Relaxed structures from a DFT study of the reaction AsH3(g) → AsH2* + H* (dissociative adsorption) at the two atoms of one dimer (bare Ge and bare Ge) on clean Ge(001)-2×1

They can include metastable forms and reference structures, such as a clean host or a free molecule. Learned potentials proposed many of the starting structures, and made any amorphous part.

A slab (Ge112H32), relaxed in r2SCAN+rVV10 with the first 64 atoms held:
144
Lattice="16.001 0 0 0 16.001 0 0 0 22.5" pbc="T T F"
H 2 0.829 6
H 6 0.829 6
H 10.001 0.829 6
H 14.001 0.829 6
H 2 3.171 6
H 6 3.171 6
H 10.001 3.171 6
H 14.001 3.171 6
H 2 4.829 6
H 6 4.829 6
H 10.001 4.829 6
H 14.001 4.829 6
H 2 7.171 6
H 6 7.171 6
H 10.001 7.171 6
H 14.001 7.171 6
H 2 8.83 6
H 6 8.83 6
H 10.001 8.83 6
H 14.001 8.83 6
H 2 11.172 6
H 6 11.172 6
H 10.001 11.172 6
H 14.001 11.172 6
H 2 12.83 6
H 6 12.83 6
H 10.001 12.83 6
H 14.001 12.83 6
H 2 15.172 6
H 6 15.172 6
H 10.001 15.172 6
H 14.001 15.172 6
Ge 2 2 7
Ge 6 2 7
Ge 10.001 2 7
Ge 14.001 2 7
Ge 2 6 7
Ge 6 6 7
Ge 10.001 6 7
Ge 14.001 6 7
Ge 2 10.001 7
Ge 6 10.001 7
Ge 10.001 10.001 7
Ge 14.001 10.001 7
Ge 2 14.001 7
Ge 6 14.001 7
Ge 10.001 14.001 7
Ge 14.001 14.001 7
Ge 0 2 8.414
Ge 4 2 8.414
Ge 8.001 2 8.414
Ge 12.001 2 8.414
Ge 0 6 8.414
Ge 4 6 8.414
Ge 8.001 6 8.414
Ge 12.001 6 8.414
Ge 0 10.001 8.414
Ge 4 10.001 8.414
Ge 8.001 10.001 8.414
Ge 12.001 10.001 8.414
Ge 0 14.001 8.414
Ge 4 14.001 8.414
Ge 8.001 14.001 8.414
Ge 12.001 14.001 8.414
Ge 4.064 0 9.823
Ge 7.988 0 9.824
Ge 12.064 0 9.824
Ge 15.989 0 9.825
Ge 4.013 4 9.824
Ge 7.937 4 9.823
Ge 12.013 4 9.825
Ge 15.937 4.001 9.823
Ge 4.064 8 9.823
Ge 7.988 8.001 9.824
Ge 12.064 8 9.823
Ge 15.989 8.001 9.824
Ge 4.013 12.001 9.825
Ge 7.937 12.001 9.823
Ge 12.013 12 9.824
Ge 15.937 12.001 9.823
Ge 2.034 0.001 11.144
Ge 10.033 -0.001 11.144
Ge 1.968 4 11.143
Ge 9.967 3.997 11.145
Ge 2.033 8.001 11.145
Ge 10.033 7.999 11.144
Ge 1.967 12 11.144
Ge 9.968 11.999 11.144
Ge 6.032 0.001 11.329
Ge 14.032 0 11.329
Ge 5.97 4.001 11.329
Ge 13.97 4.001 11.329
Ge 6.031 8.001 11.329
Ge 14.032 8.001 11.329
Ge 5.97 12.001 11.329
Ge 13.97 12.001 11.329
Ge 2 2.001 12.533
Ge 10.002 1.998 12.536
Ge 1.999 6 12.532
Ge 10.002 5.999 12.532
Ge 2 10.001 12.535
Ge 10.001 9.999 12.534
Ge 2 14.001 12.533
Ge 10.001 13.999 12.531
Ge 6.001 2.001 12.79
Ge 14.001 2.001 12.789
Ge 6.001 6.001 12.791
Ge 14.001 6.001 12.791
Ge 6 10.001 12.789
Ge 14.001 10.001 12.79
Ge 6.002 14.002 12.791
Ge 14 14.001 12.791
Ge 3.914 1.874 14.127
Ge 11.915 1.874 14.129
Ge 0.087 2.127 14.127
Ge 8.086 2.132 14.129
Ge 0.088 5.869 14.128
Ge 8.089 5.872 14.127
Ge 3.913 6.132 14.127
Ge 11.914 6.132 14.128
Ge 3.914 9.875 14.128
Ge 11.914 9.876 14.128
Ge 0.086 10.128 14.128
Ge 8.087 10.132 14.127
Ge 0.087 13.869 14.128
Ge 8.09 13.874 14.126
Ge 3.914 14.132 14.127
Ge 11.913 14.134 14.128
Ge 8.988 0.003 14.915
Ge 3.014 4.003 14.915
Ge 11.012 4.004 14.912
Ge 0.986 7.999 14.914
Ge 8.987 8.002 14.913
Ge 3.015 12.004 14.916
Ge 11.014 12.005 14.915
Ge 0.986 15.999 14.914
Ge 3.377 0.002 15.739
Ge 11.378 0.003 15.741
Ge 0.623 3.998 15.741
Ge 8.623 4.003 15.741
Ge 3.376 8.003 15.739
Ge 11.378 8.004 15.74
Ge 0.623 11.999 15.742
Ge 8.623 12.003 15.74

A slab (AsGe112H35), relaxed in r2SCAN+rVV10 with the first 64 atoms held:
148
Lattice="16.001 0 0 0 16.001 0 0 0 25" pbc="T T F"
H 2 0.829 6
H 6 0.829 6
H 10.001 0.829 6
H 14.001 0.829 6
H 2 3.171 6
H 6 3.171 6
H 10.001 3.171 6
H 14.001 3.171 6
H 2 4.829 6
H 6 4.829 6
H 10.001 4.829 6
H 14.001 4.829 6
H 2 7.171 6
H 6 7.171 6
H 10.001 7.171 6
H 14.001 7.171 6
H 2 8.83 6
H 6 8.83 6
H 10.001 8.83 6
H 14.001 8.83 6
H 2 11.172 6
H 6 11.172 6
H 10.001 11.172 6
H 14.001 11.172 6
H 2 12.83 6
H 6 12.83 6
H 10.001 12.83 6
H 14.001 12.83 6
H 2 15.172 6
H 6 15.172 6
H 10.001 15.172 6
H 14.001 15.172 6
Ge 2 2 7
Ge 6 2 7
Ge 10.001 2 7
Ge 14.001 2 7
Ge 2 6 7
Ge 6 6 7
Ge 10.001 6 7
Ge 14.001 6 7
Ge 2 10.001 7
Ge 6 10.001 7
Ge 10.001 10.001 7
Ge 14.001 10.001 7
Ge 2 14.001 7
Ge 6 14.001 7
Ge 10.001 14.001 7
Ge 14.001 14.001 7
Ge 0 2 8.414
Ge 4 2 8.414
Ge 8.001 2 8.414
Ge 12.001 2 8.414
Ge 0 6 8.414
Ge 4 6 8.414
Ge 8.001 6 8.414
Ge 12.001 6 8.414
Ge 0 10.001 8.414
Ge 4 10.001 8.414
Ge 8.001 10.001 8.414
Ge 12.001 10.001 8.414
Ge 0 14.001 8.414
Ge 4 14.001 8.414
Ge 8.001 14.001 8.414
Ge 12.001 14.001 8.414
Ge 4.065 -0.001 9.826
Ge 7.983 0.004 9.82
Ge 12.057 0 9.825
Ge 15.988 0.001 9.824
Ge 4.016 4 9.826
Ge 7.94 4 9.825
Ge 12.013 4 9.824
Ge 15.938 4 9.824
Ge 4.065 8.001 9.826
Ge 7.982 7.997 9.82
Ge 12.057 8 9.825
Ge 15.987 8 9.824
Ge 4.018 12.001 9.825
Ge 7.942 12.001 9.822
Ge 12.013 12 9.822
Ge 15.94 12.001 9.822
Ge 2.033 0.001 11.146
Ge 10.02 0.003 11.143
Ge 1.969 4 11.144
Ge 9.971 3.998 11.149
Ge 2.032 8.001 11.146
Ge 10.019 7.997 11.143
Ge 1.971 12 11.142
Ge 9.971 12 11.145
Ge 14.029 0.001 11.327
Ge 5.974 4 11.333
Ge 13.97 4 11.33
Ge 6.033 8.003 11.334
Ge 14.029 7.999 11.326
Ge 5.977 12.001 11.33
Ge 13.973 12.001 11.323
Ge 6.034 15.998 11.334
Ge 2.003 2.001 12.536
Ge 10.003 2 12.538
Ge 2.002 6 12.534
Ge 10.004 5.998 12.534
Ge 2.005 10.002 12.535
Ge 10.006 9.991 12.519
Ge 2.007 13.998 12.532
Ge 10.007 14.009 12.517
Ge 6.008 2 12.794
Ge 14.001 2 12.79
Ge 6.008 6.001 12.795
Ge 14.001 6.001 12.791
Ge 6.022 10.005 12.797
Ge 14.001 10 12.782
Ge 6.023 13.997 12.799
Ge 14.001 14.001 12.784
Ge 3.918 1.874 14.129
Ge 11.917 1.872 14.133
Ge 0.088 2.128 14.129
Ge 8.095 2.131 14.138
Ge 0.088 5.869 14.128
Ge 8.098 5.873 14.134
Ge 3.917 6.131 14.128
Ge 11.916 6.131 14.13
Ge 3.922 9.873 14.126
Ge 11.893 9.873 14.075
Ge 0.086 10.125 14.122
Ge 8.114 10.147 14.137
Ge 0.089 13.874 14.12
Ge 8.117 13.858 14.137
Ge 3.921 14.133 14.125
Ge 11.892 14.132 14.075
Ge 0.99 0 14.912
Ge 3.017 4.002 14.918
Ge 11.014 4.002 14.922
Ge 0.99 7.998 14.912
Ge 9.003 8.007 14.902
Ge 3.026 12.004 14.921
Ge 9.003 15.999 14.904
Ge 11.12 12.003 15.071
Ge 3.378 0.001 15.738
Ge 0.626 3.999 15.742
Ge 8.625 4.002 15.745
Ge 3.378 8.004 15.739
Ge 11.386 8.02 15.714
Ge 0.63 12.001 15.723
Ge 11.388 15.983 15.717
Ge 8.634 12.002 15.794
H 13.999 12.004 16.93
As 12.51 11.977 17.184
H 12.427 10.786 18.095
H 12.399 13.082 18.195

A slab (AsGe112H35), relaxed in r2SCAN+rVV10 with the first 64 atoms held:
148
Lattice="16.001 0 0 0 16.001 0 0 0 25" pbc="T T F"
H 2 0.829 6
H 6 0.829 6
H 10.001 0.829 6
H 14.001 0.829 6
H 2 3.171 6
H 6 3.171 6
H 10.001 3.171 6
H 14.001 3.171 6
H 2 4.829 6
H 6 4.829 6
H 10.001 4.829 6
H 14.001 4.829 6
H 2 7.171 6
H 6 7.171 6
H 10.001 7.171 6
H 14.001 7.171 6
H 2 8.83 6
H 6 8.83 6
H 10.001 8.83 6
H 14.001 8.83 6
H 2 11.172 6
H 6 11.172 6
H 10.001 11.172 6
H 14.001 11.172 6
H 2 12.83 6
H 6 12.83 6
H 10.001 12.83 6
H 14.001 12.83 6
H 2 15.172 6
H 6 15.172 6
H 10.001 15.172 6
H 14.001 15.172 6
Ge 2 2 7
Ge 6 2 7
Ge 10.001 2 7
Ge 14.001 2 7
Ge 2 6 7
Ge 6 6 7
Ge 10.001 6 7
Ge 14.001 6 7
Ge 2 10.001 7
Ge 6 10.001 7
Ge 10.001 10.001 7
Ge 14.001 10.001 7
Ge 2 14.001 7
Ge 6 14.001 7
Ge 10.001 14.001 7
Ge 14.001 14.001 7
Ge 0 2 8.414
Ge 4 2 8.414
Ge 8.001 2 8.414
Ge 12.001 2 8.414
Ge 0 6 8.414
Ge 4 6 8.414
Ge 8.001 6 8.414
Ge 12.001 6 8.414
Ge 0 10.001 8.414
Ge 4 10.001 8.414
Ge 8.001 10.001 8.414
Ge 12.001 10.001 8.414
Ge 0 14.001 8.414
Ge 4 14.001 8.414
Ge 8.001 14.001 8.414
Ge 12.001 14.001 8.414
Ge 4.064 0 9.824
Ge 7.988 0 9.825
Ge 12.062 0 9.824
Ge 15.986 0 9.825
Ge 4.013 4 9.825
Ge 7.94 4.001 9.826
Ge 12.015 3.997 9.821
Ge 15.936 4.001 9.825
Ge 4.062 8 9.823
Ge 7.988 8.001 9.824
Ge 12.063 8 9.821
Ge 15.986 8.001 9.826
Ge 4.014 12.001 9.825
Ge 7.94 12.001 9.826
Ge 12.016 12.003 9.82
Ge 15.937 12.001 9.825
Ge 2.032 0.001 11.144
Ge 10.031 0 11.148
Ge 1.967 4.001 11.146
Ge 9.976 3.997 11.142
Ge 2.032 8.001 11.144
Ge 10.034 8 11.141
Ge 1.968 12 11.146
Ge 9.977 12.001 11.142
Ge 6.031 0 11.331
Ge 14.028 0 11.331
Ge 5.97 4.001 11.33
Ge 13.967 4.001 11.33
Ge 6.029 8.001 11.327
Ge 14.027 8.001 11.329
Ge 5.97 12.001 11.33
Ge 13.968 12.001 11.33
Ge 1.998 2 12.535
Ge 9.999 1.999 12.538
Ge 1.998 6.002 12.535
Ge 9.998 5.996 12.52
Ge 1.998 9.999 12.537
Ge 9.998 10.003 12.522
Ge 1.998 14.002 12.532
Ge 9.999 13.999 12.534
Ge 6 2.001 12.791
Ge 13.996 2.001 12.791
Ge 5.998 6.003 12.79
Ge 13.986 6.001 12.791
Ge 5.999 9.999 12.788
Ge 13.986 10 12.789
Ge 6 14.001 12.793
Ge 13.995 14 12.793
Ge 3.912 1.873 14.128
Ge 11.909 1.876 14.134
Ge 0.083 2.126 14.127
Ge 8.084 2.133 14.134
Ge 0.077 5.867 14.123
Ge 8.104 5.876 14.093
Ge 3.911 6.13 14.132
Ge 11.897 6.142 14.13
Ge 3.913 9.875 14.133
Ge 11.898 9.863 14.13
Ge 0.076 10.131 14.123
Ge 8.103 10.127 14.093
Ge 0.085 13.87 14.126
Ge 8.087 13.87 14.132
Ge 3.911 14.132 14.127
Ge 11.908 14.13 14.133
Ge 8.986 0.002 14.92
Ge 3.01 4 14.916
Ge 11.004 4.009 14.909
Ge 0.965 7.998 14.909
Ge 3.01 12.005 14.915
Ge 11.005 11.997 14.91
Ge 0.984 15.999 14.914
Ge 8.938 8.002 14.987
Ge 3.375 0.001 15.74
Ge 11.377 0.002 15.744
Ge 0.619 3.999 15.738
Ge 8.616 4.021 15.728
Ge 3.351 8.002 15.736
Ge 0.619 11.999 15.736
Ge 8.616 11.982 15.728
Ge 11.389 8.003 15.776
H 6.437 6.903 16.708
H 6.427 9.082 16.692
H 8.336 8.003 16.978
As 6.918 8.002 17.636
